Relaxed surfaces of BaSiO3 (P212121)

Miller indices refer to the conventional cell with roughly a = 4.6 Å, b = 5.7 Å, c = 12.7 Å. A slab's termination, or an adsorbate's site, needn't be the most stable one. Unless it was free, the lattice is the bulk crystal's, which may come from another functional.

A (110) slab (20 Ba, 60 O and 20 Si atoms), relaxed in r2SCAN with the first 40 atoms held:
100
Lattice="7.2536 0 0 0 12.4751 0 0 0 32.8045" pbc="T T F"
O 1.08 11.278 13.086
O 4.653 7.435 13.152
Si 5.432 0.915 13.294
Ba 1.595 1.779 13.437
Ba 5.1 4.459 13.587
O 2.149 6.778 13.582
Si 1.375 5.322 13.821
O 5.352 11.934 14.1
O 6.046 2.085 14.197
O 2.382 4.153 14.243
O 3.412 10.39 15.008
O 7.001 8.322 15.054
O 0.441 5.697 15.15
Si 4.419 11.56 15.43
O 3.645 0.541 15.668
Ba 0.694 10.696 15.664
Ba 4.198 8.017 15.813
Si 0.362 7.153 15.956
O 1.141 1.197 16.099
O 4.714 5.04 16.164
O 5.43 11.278 16.64
O 1.75 7.435 16.706
Si 2.528 0.915 16.848
Ba 5.945 1.779 16.991
Ba 2.196 4.459 17.141
O 6.499 6.778 17.136
Si 5.725 5.322 17.375
O 2.449 11.934 17.654
O 3.143 2.085 17.751
O 6.732 4.153 17.797
O 4.098 8.322 18.607
O 0.508 10.39 18.562
O 4.792 5.697 18.704
Si 1.515 11.56 18.984
O 0.742 0.541 19.222
Ba 5.044 10.696 19.218
Ba 1.295 8.017 19.367
Si 4.712 7.153 19.51
O 5.491 1.197 19.653
O 1.811 5.04 19.718
O 7.173 6.189 8.144
O 5.026 8.079 8.108
O 1.521 10.218 8.3
O 1.908 0.446 8.542
Ba 2.332 7.655 8.595
Ba 6.069 10.355 8.754
Si 6.15 7.198 8.864
O 6.554 1.047 9.088
Si 2.166 11.385 9.109
O 3.077 5.038 9.214
Si 0.763 0.969 9.649
O 7.111 8.223 9.717
O 3.616 11.281 9.745
Ba 4.182 1.664 9.903
Ba 0.465 4.46 9.982
O 5.349 6.339 10.085
Si 4.229 5.148 10.306
O 0.967 11.866 10.462
O 1.435 2.074 10.572
O 5.091 3.849 10.721
O 2.658 8.183 11.408
O 6.226 10.434 11.525
O 3.444 5.598 11.716
Si 0.039 11.545 11.905
O 6.594 0.546 12.136
Ba 7.081 7.977 12.243
Ba 3.629 10.492 12.278
Si 3.281 7.083 12.391
O 4.035 1.153 12.543
O 0.359 5.049 12.609
O 2.531 11.287 20.196
O 6.109 7.39 20.261
Si 6.863 0.846 20.414
Ba 6.515 4.254 20.527
Ba 3.063 1.739 20.562
O 3.55 6.784 20.668
Si 2.851 5.307 20.899
O 6.7 11.836 21.089
O 3.918 4.196 21.28
O 0.232 1.945 21.397
O 5.053 10.086 22.083
O 1.455 8.312 22.233
O 1.923 5.628 22.343
Si 5.915 11.385 22.498
O 4.795 0.101 22.72
Ba 2.425 10.697 22.823
Ba 5.962 7.901 22.901
O 3.033 1.985 23.088
O 6.528 5.043 23.06
Si 2.127 7.207 23.155
O 7.067 11.275 23.59
Si 0.725 5.148 23.695
O 3.59 7.285 23.716
Si 3.993 0.96 23.941
Ba 4.074 4.117 24.05
Ba 0.558 1.417 24.209
O 0.982 6.683 24.262
O 1.369 3.98 24.504
O 5.117 1.842 24.697
O 2.971 12.426 24.661
